Relaxed structures from a DFT study of these cases:
- tetrakis(dimethylamido)hafnium adsorbed on a full inhibitor layer of acetylacetone (enol) (bound by Hacac + OH* → C5H7O2* + H2O; 4.1 per nm²) on amorphous MoO3 with 4.1 OH per nm² (a model of molybdenum's native oxide)
- the reaction [C5H7O2]* + Hf(NMe2)4 → NMe2* + [C5H7O2]Hf(NMe2)3* (Hf(NMe2)4 = tetrakis(dimethylamido)hafnium) at a full inhibitor layer of acetylacetone (enol) (bound by Hacac + OH* → C5H7O2* + H2O; 4.1 per nm²) on amorphous MoO3 with 4.1 OH per nm² (a model of molybdenum's native oxide)
- the reaction Hf(NMe2)4 → Hf(NMe2)3* + NMe2* (Hf(NMe2)4 = tetrakis(dimethylamido)hafnium) at a full inhibitor layer of acetylacetone (enol) (bound by Hacac + OH* → C5H7O2* + H2O; 4.1 per nm²) on amorphous MoO3 with 4.1 OH per nm² (a model of molybdenum's native oxide)
- tetrakis(dimethylamido)hafnium adsorbed on a full inhibitor layer of acetylacetone (enol) (bound by Hacac + OH* → C5H7O2* + H2O; 4.1 per nm²), less one molecule per cell, on amorphous MoO3 with 4.1 OH per nm² (a model of molybdenum's native oxide)
- the reaction [C5H7O2]* + Hf(NMe2)4 → NMe2* + [C5H7O2]Hf(NMe2)3* (Hf(NMe2)4 = tetrakis(dimethylamido)hafnium) at a full inhibitor layer of acetylacetone (enol) (bound by Hacac + OH* → C5H7O2* + H2O; 4.1 per nm²), less one molecule per cell, on amorphous MoO3 with 4.1 OH per nm² (a model of molybdenum's native oxide)
- the reaction O-H* + Hf(NMe2)4 → O-Hf(NMe2)3* + HNMe2 (Hf(NMe2)4 = tetrakis(dimethylamido)hafnium) at a full inhibitor layer of acetylacetone (enol) (bound by Hacac + OH* → C5H7O2* + H2O; 4.1 per nm²), less one molecule per cell, on amorphous MoO3 with 4.1 OH per nm² (a model of molybdenum's native oxide)

They can include metastable forms and reference structures, such as a clean host or a free molecule. Learned potentials proposed many of the starting structures, and made any amorphous part.

A slab (C31H53HfMo24N3O80), relaxed in r2SCAN+rVV10 with the first 43 atoms held:
192
Lattice="13 0 0 -6.5 11.2583 0 0 0 35" pbc="T T F"
O -2.151 4.494 6
O -0.95 9.185 7.228
O 8.567 1.091 7.396
Mo -2.117 4.834 7.626
O -1.539 6.527 7.747
O 6.435 5.624 7.984
O 9.152 5.327 8.115
O -0.499 4.087 8.322
O 10.257 3.019 8.429
O 5.813 8.746 8.506
O 2.169 2.164 8.592
O 3.189 4.625 8.637
Mo -1.074 8.255 8.609
O 0.763 7.199 8.722
Mo 8.963 1.84 8.828
O 2.924 8.847 8.979
O 7.749 3.328 9.081
Mo 7.602 5.463 9.164
O -2.623 8.65 9.317
O 4.824 2.537 9.488
Mo 2.947 3.269 9.6
O 0.022 9.267 9.84
O 9.829 0.616 9.915
O -0.38 1.605 9.936
O 7.693 7.056 9.885
Mo 1.635 8.255 9.87
Mo -0.291 3.282 9.985
O -5.095 9.765 10.029
O 7.378 1.193 10.089
Mo 6.277 8.704 10.109
O -2.503 11.09 10.23
Mo 6.331 2.698 10.397
O 1.331 3.843 10.587
O 6.424 4.612 10.554
O -1.199 6.78 10.633
O 5.244 7.024 10.683
O 5.21 9.742 10.908
Mo -3.538 9.984 10.949
O 9.081 5.018 10.977
O -1.529 3.874 11.064
O 2.178 7.141 11.236
O 3.85 4.557 11.278
O 2.118 9.838 11.312
O 2.987 2.105 11.463
Mo 9.001 0.254 11.643
O 9.168 2.427 11.627
Mo 4.914 5.763 11.911
O -2.68 8.619 12.013
O 5.96 2.461 12.052
Mo 9.711 4.024 12.232
Mo -1.519 7.194 12.265
O 7.425 8.339 12.32
O -4.113 10.91 12.367
O 10.273 0.189 12.733
O 7.502 0.569 12.842
O 0.105 7.712 12.771
O 0.658 1.963 12.909
O -2.113 5.639 12.888
O 6.158 5.216 13.036
Mo 2.574 1.653 13.069
O 3.894 6.653 13.121
Mo 1.983 7.02 13.192
O 4.436 0.857 13.556
O 11.15 2.919 13.594
O 8.612 4.202 13.574
O 1.431 5.516 13.728
Mo 6.168 1.207 13.948
O 2.998 2.965 14.038
Mo 7.444 8.205 14.052
Mo -0.497 2.171 14.384
O 2.083 8.134 14.468
O 6.442 2.865 14.64
O 7.845 6.541 14.578
O -1.886 7.637 14.576
O 5.87 8.502 14.557
O 1.406 0.748 14.854
Mo 7.031 4.736 14.957
O -4.363 9.365 15.007
O 6.428 0.236 15.302
O 0.196 3.359 15.33
O 11.681 0.983 15.664
O -2.113 5.182 15.689
O 5.614 5.299 15.712
H 2.328 5.333 15.779
O 0.204 6.421 16.108
Mo -1.72 6.77 16.068
Mo -4.429 10.89 16.072
O 3.657 0.167 16.222
O 8.066 4.481 16.278
H 3.355 6.637 16.426
C 2.457 6.045 16.592
O 3.942 9.767 16.564
O 6.621 10.166 16.558
C 1.241 6.905 16.71
H 5.629 1.669 16.925
H 5.117 3.366 16.922
O -3.462 7.264 16.881
Mo 5.085 10.909 16.997
O -1.058 8.619 17.073
O 1.241 1.18 17.323
C 1.223 8.099 17.407
H 7.217 8.169 17.413
H 2.581 5.474 17.517
C 0.094 8.936 17.485
C 5.404 2.521 17.559
H 7.029 6.424 17.558
H 1.138 10.793 17.728
H 2.168 8.493 17.752
O 10.069 0.941 17.916
H -0.633 10.894 17.896
O 7.724 2.446 17.986
H 1.025 3.586 18.038
O 10.417 3.588 18.003
C -4.037 7.095 18.019
C 7.493 7.304 18.016
O -4.152 10.128 18.003
H 4.747 7.728 18.085
C 0.248 10.292 18.112
H 4.553 2.292 18.203
O -1.308 6.2 18.18
C 1.683 1.601 18.435
C 6.576 2.901 18.38
Mo 9.527 2.384 18.739
H 4.899 6.08 18.684
H 3.356 6.938 18.834
C 1.117 2.909 18.889
C 4.443 7.057 18.893
O 5.363 10.674 18.868
H 7.109 7.412 19.03
C -3.676 10.775 18.998
C 2.588 0.873 19.222
C -2.047 6.268 19.19
C -3.38 6.706 19.171
H 0.37 10.192 19.196
H 0.099 2.734 19.256
H -2.153 9.374 19.419
C 6.428 3.71 19.498
H 1.708 3.361 19.687
H 5.426 4.034 19.746
O 8.711 3.925 20.005
C -2.885 9.965 19.972
H 2.979 1.323 20.124
H 9.051 6.666 20.086
C 7.503 4.221 20.233
N 4.808 7.577 20.2
H 2.447 9.338 20.203
O 8.354 1.305 20.269
O 10.835 2.32 20.311
H -1.116 4.77 20.349
C -1.433 5.806 20.482
H -3.551 9.259 20.474
Hf 5.268 9.534 20.478
H -0.538 6.4 20.685
H -2.391 10.595 20.712
H 6.836 6.118 20.944
H 3.117 6.716 21.13
H 4.577 5.737 21.216
C 4.208 6.771 21.244
H 0.532 0.487 21.269
C 7.247 5.188 21.35
H -2.124 5.873 21.322
C 2.434 9.539 21.281
H 1.661 10.295 21.444
C 8.345 1.512 21.512
C 10.645 2.326 21.586
H 6.465 0.509 21.673
H -0.246 2.58 21.829
H 2.101 8.62 21.788
N 6.838 9.713 21.754
N 3.738 9.966 21.753
H 8.173 5.394 21.883
H 6.504 4.79 22.043
C -5.611 11.026 22.012
H -4.514 11.029 21.959
C 9.445 2.039 22.209
H 4.427 7.175 22.238
C 7.077 1.197 22.253
H 6.515 2.13 22.368
C -1.16 2.715 22.403
H 6.855 7.764 22.526
H -4.579 8.587 22.598
H -1.241 3.776 22.657
C 7.332 8.732 22.691
H 0.608 0.135 23.012
H 7.268 0.796 23.249
C 3.768 10.126 23.184
H -1.111 2.147 23.331
H 9.393 2.126 23.285
H 4.756 10.454 23.513
H 3.035 10.871 23.53
H 7.136 9.033 23.732
H 3.532 9.183 23.708

A slab (C33H60HfMo24N4O80), relaxed in r2SCAN+rVV10 with the first 43 atoms held:
202
Lattice="13 0 0 -6.5 11.2583 0 0 0 35" pbc="T T F"
O -2.151 4.494 6
O -0.95 9.185 7.228
O 8.567 1.091 7.396
Mo -2.117 4.834 7.626
O -1.539 6.527 7.747
O 6.435 5.624 7.984
O 9.152 5.327 8.115
O -0.499 4.087 8.322
O 10.257 3.019 8.429
O 5.813 8.746 8.506
O 2.169 2.164 8.592
O 3.189 4.625 8.637
Mo -1.074 8.255 8.609
O 0.763 7.199 8.722
Mo 8.963 1.84 8.828
O 2.924 8.847 8.979
O 7.749 3.328 9.081
Mo 7.602 5.463 9.164
O -2.623 8.65 9.317
O 4.824 2.537 9.488
Mo 2.947 3.269 9.6
O 0.022 9.267 9.84
O 9.829 0.616 9.915
O -0.38 1.605 9.936
O 7.693 7.056 9.885
Mo 1.635 8.255 9.87
Mo -0.291 3.282 9.985
O -5.095 9.765 10.029
O 7.378 1.193 10.089
Mo 6.277 8.704 10.109
O -2.503 11.09 10.23
Mo 6.331 2.698 10.397
O 1.331 3.843 10.587
O 6.424 4.612 10.554
O -1.199 6.78 10.633
O 5.244 7.024 10.683
O 5.21 9.742 10.908
Mo -3.538 9.984 10.949
O 9.081 5.018 10.977
O -1.529 3.874 11.064
O 2.178 7.141 11.236
O 3.85 4.557 11.278
O 2.118 9.838 11.312
O 2.971 2.062 11.428
Mo 9.056 0.242 11.638
O 9.178 2.43 11.63
Mo 4.891 5.779 11.922
O 6.009 2.479 12.062
O -2.692 8.617 12.084
Mo 9.687 4.026 12.249
Mo -1.533 7.206 12.24
O -4.127 10.902 12.319
O 7.294 8.336 12.453
O 10.334 0.168 12.716
O 7.599 0.589 12.873
O 0.045 7.723 12.88
O -2.201 5.74 12.962
Mo 2.775 1.692 13.108
O 6.114 5.229 13.063
O 3.879 6.718 13.099
O 0.783 1.899 13.162
Mo 2.023 7.252 13.259
O 4.542 0.851 13.399
O 11.099 3.019 13.582
O 8.574 4.2 13.578
Mo 6.242 1.215 13.921
O 3.163 3.129 13.891
O 1.547 5.921 14.18
Mo 7.188 8.123 14.174
O 2.213 8.59 14.277
Mo -0.444 2.469 14.38
O 6.435 2.843 14.631
O 5.58 8.312 14.622
O 7.772 6.49 14.704
O 2.327 0.572 14.796
Mo 7.002 4.721 15.027
O -2.215 9.895 15.016
O 0.236 3.778 15.159
O 6.426 0.236 15.287
O -4.805 9.251 15.27
O 12.2 1.232 15.734
O -1.543 6.176 15.745
O 5.554 5.206 15.764
Mo -3.539 10.53 15.814
H 9.362 1.987 15.885
H 2.534 4.624 15.951
H 9.684 0.258 16.136
O 7.984 4.295 16.343
H 8.071 0.937 16.476
C 9.14 1.12 16.522
O 3.96 0.958 16.584
H 0.396 9.925 16.755
H 2.492 7.39 16.892
C 2.429 4.719 17.037
O 5.199 10.086 17.046
H 6.133 2.497 17.114
O -5.259 11.125 17.127
H 4.601 3.304 17.24
H 6.829 6.769 17.245
C 1.518 7.036 17.198
Mo 12.569 0.247 17.315
C 1.318 5.671 17.311
H 2.196 3.738 17.448
H 3.377 5.102 17.416
Mo -1.678 5.804 17.385
O -2.282 4.215 17.501
O -3.468 6.803 17.504
H 7.474 8.385 17.49
H 1.967 9.583 17.498
C 0.54 7.974 17.551
C 0.893 9.424 17.59
O -3.018 9.853 17.648
C 4.552 1.224 17.675
C 5.223 2.551 17.721
O 0.199 5.136 17.679
C 9.551 1.489 17.894
O -0.655 7.665 17.865
C 7.307 7.424 17.978
O 10.776 1.309 18.23
C 8.617 6.845 18.403
O 0.032 1.996 18.479
H 7.614 2.099 18.511
H 0.513 9.875 18.51
H 5.481 2.856 18.735
C -2.461 10.333 18.704
C 4.594 0.344 18.761
C 8.654 2.058 18.79
H 6.63 7.557 18.82
O 5.974 11.089 19.308
H 5.23 10.524 19.546
O -1.888 6.021 19.572
H -1.78 8.57 19.623
H 5.066 0.664 19.679
H 3.299 3.642 19.655
C 8.801 6.448 19.721
C 9.052 2.75 19.92
H 1.853 4.623 19.886
C -2.414 9.424 19.88
H 1.696 0.043 19.995
H 2.087 1.775 19.956
Mo -0.938 1.946 19.963
H -3.413 9.035 20.086
H 7.433 4.117 20.174
O 10.262 2.936 20.305
C -2.938 6.139 20.26
C 2.794 4.327 20.354
H 3.432 5.221 20.44
H 7.968 6.556 20.403
O -0.292 3.486 20.507
C 1.808 0.948 20.602
H 1.892 10.814 20.558
C 7.987 3.386 20.766
H -2.023 9.934 20.759
O 10.788 0.531 20.936
H 0.761 6.134 21.018
H 7.283 2.619 21.098
H 2.616 0.785 21.325
N 0.565 1.242 21.343
H 4.294 2.487 21.426
H 2.854 9.682 21.491
C 2.342 10.646 21.54
N 2.575 3.691 21.636
H 8.424 3.873 21.634
H 6.655 10.424 21.556
C 9.846 0.474 21.805
C -2.791 6.062 21.75
H -2.045 5.312 22.019
C 0.6 6.485 22.039
H -0.206 7.233 21.984
C 3.82 3.176 22.149
H -2.417 7.028 22.104
C 0.273 0.07 22.164
H 9.255 5.878 22.245
H 4.551 3.98 22.339
H 1.564 10.599 22.299
Hf 0.691 3.429 22.441
H 1.509 7.013 22.373
O -1.361 2.567 22.707
H 12.376 0.217 22.758
H -5.383 11.171 22.846
C 9.694 1.289 22.923
N 0.259 5.395 22.929
H 3.671 2.627 23.08
C 10.574 2.314 23.326
H 8.824 1.111 23.541
H -1.095 6.491 24.133
H 10.151 4.187 24.217
C -0.171 5.891 24.211
N 1.106 2.714 24.326
H 2.452 4.337 24.416
C 10.251 3.145 24.531
H -0.216 1.129 24.689
H 0.587 6.547 24.672
H -0.362 5.068 24.903
H 9.34 2.827 25.034
C 2.091 3.512 25.038
C 0.6 1.665 25.172
H 11.093 3.108 25.225
H 2.965 2.913 25.338
H 1.377 0.927 25.429
H 1.666 3.95 25.954
H 0.224 2.066 26.127

A slab (C25H36Mo24O80), relaxed in r2SCAN+rVV10 with the first 43 atoms held:
165
Lattice="13 0 0 -6.5 11.2583 0 0 0 30" pbc="T T F"
O -2.151 4.494 6
O -0.95 9.185 7.229
O 8.567 1.091 7.396
Mo -2.117 4.834 7.626
O -1.539 6.527 7.747
O 6.435 5.624 7.984
O 9.152 5.327 8.115
O -0.499 4.087 8.322
O 10.257 3.019 8.43
O 5.813 8.746 8.506
O 2.169 2.164 8.592
O 3.189 4.625 8.637
Mo -1.074 8.255 8.609
O 0.763 7.199 8.722
Mo 8.963 1.84 8.828
O 2.924 8.847 8.979
O 7.749 3.328 9.081
Mo 7.602 5.463 9.164
O -2.623 8.65 9.317
O 4.824 2.537 9.488
Mo 2.947 3.269 9.6
O 0.022 9.267 9.84
O 9.829 0.616 9.915
O -0.38 1.605 9.937
O 7.693 7.056 9.885
Mo 1.635 8.255 9.87
Mo -0.291 3.282 9.985
O -5.095 9.765 10.029
O 7.378 1.193 10.089
Mo 6.277 8.704 10.109
O -2.503 11.09 10.23
Mo 6.331 2.698 10.397
O 1.331 3.843 10.587
O 6.424 4.612 10.554
O -1.199 6.78 10.633
O 5.244 7.024 10.683
O 5.21 9.742 10.908
Mo -3.538 9.984 10.949
O 9.081 5.018 10.977
O -1.529 3.874 11.064
O 2.178 7.141 11.236
O 3.85 4.557 11.278
O 2.118 9.838 11.312
O 3.032 2.07 11.479
Mo 9.019 0.252 11.622
O 9.119 2.439 11.681
Mo 4.893 5.776 11.91
O -2.689 8.598 12.026
O 5.966 2.451 12.054
Mo 9.665 4.046 12.271
Mo -1.528 7.184 12.267
O -4.099 10.89 12.357
O 7.374 8.377 12.458
O 10.301 0.192 12.696
O 7.523 0.552 12.816
O 0.099 7.704 12.798
O -2.118 5.63 12.875
O 0.78 1.913 12.996
O 6.135 5.204 13.04
Mo 2.757 1.666 13.137
O 3.899 6.688 13.113
Mo 1.956 7.028 13.215
O 11.104 2.996 13.52
O 4.51 0.811 13.589
O 8.559 4.33 13.586
O 1.469 5.51 13.77
Mo 6.255 1.197 13.958
O 3.136 3.078 13.963
Mo -0.55 2.141 14.222
Mo 7.363 8.419 14.183
O 2.103 8.117 14.505
O 6.484 2.854 14.631
O -1.906 7.473 14.67
O 5.944 9.279 14.693
O 7.32 6.753 14.786
O 2.033 0.638 14.901
O 11.807 0.562 14.971
Mo 6.826 4.782 14.962
O -4.213 9.233 15.057
O 6.632 0.256 15.299
O 0.051 3.058 15.492
H 8.571 2.426 15.7
O -2.195 4.978 15.729
O 5.357 5.062 15.75
H 9.417 0.923 16.067
Mo -1.792 6.563 16.146
O -2.269 10.93 16.125
O 7.935 4.617 16.234
H 2.232 4.864 16.157
O 0.155 6.163 16.158
H 3.197 6.353 16.181
Mo -3.928 10.777 16.166
C 9.217 1.94 16.42
H 10.155 2.497 16.479
Mo 5.471 10.656 16.451
C 2.418 5.789 16.698
C 1.177 6.61 16.802
O 4.248 9.559 16.81
O 7.076 10.117 16.906
O -3.513 7.037 17.009
H 6.669 2.442 17.09
O -1.101 8.295 17.205
O 2.052 1.143 17.348
H 6.864 6.573 17.35
C 1.172 7.788 17.532
H -0.125 10.698 17.496
C 0.049 8.615 17.633
O 11.745 0.701 17.737
H 2.801 5.575 17.699
C 8.576 1.863 17.757
C 7.24 2.112 17.945
H 2.115 8.135 17.93
H 7.352 8.121 18.01
H 0.478 2.974 18.084
C 8.862 6.627 18.072
O -3.661 9.989 18.078
H 10.886 0.936 18.174
O -1.379 5.814 18.201
C 7.431 7.042 18.154
C 0.165 9.967 18.253
H 4.673 1.002 18.433
C 1.631 1.254 18.554
H 4.707 2.744 18.617
H 1.173 10.184 18.601
O 9.383 1.473 18.723
C 1.078 2.592 18.911
C 5.04 1.81 19.074
C 6.534 1.757 19.114
H 1.908 3.29 19.056
C -2.18 5.591 19.143
C 9.447 5.916 19.098
H 6.991 6.753 19.107
H -0.541 10.057 19.084
C -4.1 10.303 19.234
C 1.734 0.238 19.502
H 0.488 2.544 19.824
H 8.831 5.634 19.939
H 4.622 1.696 20.072
H -2.896 8.799 20.133
O 7.089 1.322 20.163
H -1.559 3.876 20.232
H 1.207 8.272 20.306
H -4.623 8.548 20.305
C -3.839 9.31 20.321
C -1.605 4.959 20.376
H 1.367 0.422 20.502
H -0.585 5.318 20.518
H 2.95 8.224 20.477
Mo 9.176 1.634 20.732
O 2.517 10.714 20.656
O 8.83 3.29 20.815
O 10.857 1.509 20.958
C 2.026 8.439 21.013
H -2.214 5.141 21.259
H -3.839 9.783 21.301
C 2.016 9.87 21.446
H 1.903 7.755 21.852
O 8.484 1.269 22.586
C 1.46 10.221 22.695
C 7.991 0.246 23.201
H 1.035 9.439 23.308
H 6.652 1.3 24.46
C 7.449 0.56 24.558
H 0.567 10.933 25.061
H 8.234 1.017 25.163

A slab (C33H60HfMo24N4O80), relaxed in r2SCAN+rVV10 with the first 43 atoms held:
202
Lattice="13 0 0 -6.5 11.2583 0 0 0 35" pbc="T T F"
O -2.151 4.494 6
O -0.95 9.185 7.228
O 8.567 1.091 7.396
Mo -2.117 4.834 7.626
O -1.539 6.527 7.747
O 6.435 5.624 7.984
O 9.152 5.327 8.115
O -0.499 4.087 8.322
O 10.257 3.019 8.429
O 5.813 8.746 8.506
O 2.169 2.164 8.592
O 3.189 4.625 8.637
Mo -1.074 8.255 8.609
O 0.763 7.199 8.722
Mo 8.963 1.84 8.828
O 2.924 8.847 8.979
O 7.749 3.328 9.081
Mo 7.602 5.463 9.164
O -2.623 8.65 9.317
O 4.824 2.537 9.488
Mo 2.947 3.269 9.6
O 0.022 9.267 9.84
O 9.829 0.616 9.915
O -0.38 1.605 9.936
O 7.693 7.056 9.885
Mo 1.635 8.255 9.87
Mo -0.291 3.282 9.985
O -5.095 9.765 10.029
O 7.378 1.193 10.089
Mo 6.277 8.704 10.109
O -2.503 11.09 10.23
Mo 6.331 2.698 10.397
O 1.331 3.843 10.587
O 6.424 4.612 10.554
O -1.199 6.78 10.633
O 5.244 7.024 10.683
O 5.21 9.742 10.908
Mo -3.538 9.984 10.949
O 9.081 5.018 10.977
O -1.529 3.874 11.064
O 2.178 7.141 11.236
O 3.85 4.557 11.278
O 2.118 9.838 11.312
O 3.017 2.076 11.48
Mo 9.016 0.251 11.621
O 9.116 2.441 11.682
Mo 4.898 5.771 11.912
O -2.688 8.602 12.026
O 5.958 2.447 12.051
Mo 9.671 4.046 12.267
Mo -1.521 7.192 12.267
O -4.108 10.888 12.356
O 7.353 8.36 12.468
O 10.296 0.199 12.697
O 7.508 0.541 12.801
O 0.107 7.713 12.795
O -2.118 5.644 12.88
O 0.747 1.89 12.989
O 6.128 5.187 13.05
Mo 2.725 1.663 13.132
O 3.903 6.686 13.112
Mo 1.963 7.037 13.217
O 11.104 3.015 13.53
O 4.48 0.826 13.587
O 8.565 4.344 13.58
O 1.468 5.527 13.788
Mo 6.238 1.179 13.944
O 3.086 3.071 13.975
Mo -0.563 2.144 14.236
Mo 7.338 8.415 14.192
O 2.12 8.137 14.496
O 6.533 2.818 14.624
O -1.879 7.503 14.675
O 5.928 9.294 14.691
O 7.3 6.748 14.808
O 1.97 0.632 14.907
O 11.753 0.592 15.018
Mo 6.881 4.76 14.961
O -4.213 9.226 15.031
O 6.584 0.2 15.266
O 0.076 3.072 15.475
O -2.059 5.017 15.767
O 5.415 4.993 15.779
H 2.496 5.406 15.988
H 8.271 1.923 16.094
O 8.008 4.571 16.212
O 0.234 6.359 16.206
Mo -1.73 6.621 16.164
Mo -3.972 10.766 16.155
O -2.322 11 16.155
Mo 5.469 10.685 16.485
H 3.351 6.797 16.717
C 2.497 6.124 16.805
O 4.235 9.595 16.85
C 1.218 6.89 16.853
O 7.061 10.061 16.896
H 8.96 0.573 17.042
C 8.704 1.637 17.046
H 6.207 2.716 17.003
O -3.49 7.017 17
H 9.619 2.219 17.19
O -1.171 8.425 17.217
H 6.921 6.569 17.319
O 1.965 1.099 17.374
H -0.198 10.903 17.514
C 1.127 8.066 17.574
H 2.592 5.576 17.748
C -0.053 8.815 17.666
O 11.835 0.703 17.767
H 4.004 3.165 17.837
C 6.559 2.538 18.008
H 2.036 8.47 17.995
O -3.689 9.912 18.041
C 8.91 6.627 18.082
H 7.366 8.075 18.094
C 7.776 1.933 18.161
O -1.298 5.947 18.238
C 7.465 6.989 18.166
H 1.433 3.343 18.321
H 4.714 4.685 18.31
C -0.021 10.165 18.3
H 11.307 1.301 18.399
C 1.921 1.287 18.638
C 4.475 3.681 18.675
H 0.931 10.367 18.787
H -0.837 10.266 19.018
H 0.193 2.389 19.112
C 1.273 2.563 19.065
C 5.757 3.02 19.07
C 9.53 6 19.143
H 7.025 6.626 19.094
C -2.081 5.761 19.202
C -3.693 10.344 19.234
O 8.157 1.573 19.367
O 10.702 2.243 19.41
H 3.794 3.765 19.518
H 4.296 9.024 19.455
C 2.398 0.376 19.579
H 6.036 9.377 19.626
H -2.45 8.763 19.925
H 8.928 5.751 20.005
H 1.613 2.88 20.052
C 5.072 9.354 20.141
O 6.082 2.982 20.29
H -0.992 4.331 20.328
C -3.283 9.365 20.289
C -1.45 5.31 20.489
H 5.046 6.272 20.489
H -4.109 8.67 20.476
O 3.602 11.171 20.513
H 2.393 0.657 20.622
H 6.575 0.49 20.657
Mo 9.501 2.011 20.656
H -0.648 6.007 20.741
C 4.761 10.709 20.686
H 5.167 8.639 20.963
O 8.931 3.599 21.159
H -3.024 9.865 21.221
H -2.165 5.24 21.306
H 7.287 7.168 21.299
H 1.11 10.457 21.299
C 12.266 0.132 21.42
H 4.389 4.878 21.359
C 7.102 0.142 21.54
H 4.027 2.567 21.506
C 5.038 5.748 21.461
H -6.272 10.907 21.523
N 6.356 5.363 21.901
N 8.051 1.152 22.003
C 12.041 1.297 22.115
O 10.923 1.957 22.077
Hf 6.967 3.406 22.238
H 4.557 6.429 22.185
C 7.157 6.526 22.189
H -0.134 11.202 22.328
H 3.853 1.117 22.505
C 4.066 2.202 22.533
H 8.152 6.238 22.536
H 0.304 2.91 22.661
H 0.99 1.308 23.03
C 0.076 1.899 23.006
H 6.696 7.162 22.966
N 5.348 2.471 23.14
H 3.242 2.67 23.098
H 2.679 11.011 23.136
C 8.607 0.681 23.28
H 10.048 3.635 23.419
H 9.252 1.428 23.734
N 8.03 3.924 23.927
H 7.793 0.464 23.98
H -0.325 1.994 24.017
C 9.436 4.042 24.222
H 5.218 0.795 24.431
H 9.728 5.097 24.365
C 5.383 1.886 24.464
H 6.185 4.543 24.746
H 6.344 2.064 24.947
C 7.253 4.562 24.977
H 4.595 2.302 25.113
H 7.548 5.615 25.103
H 9.705 3.518 25.155
H 7.397 4.067 25.95
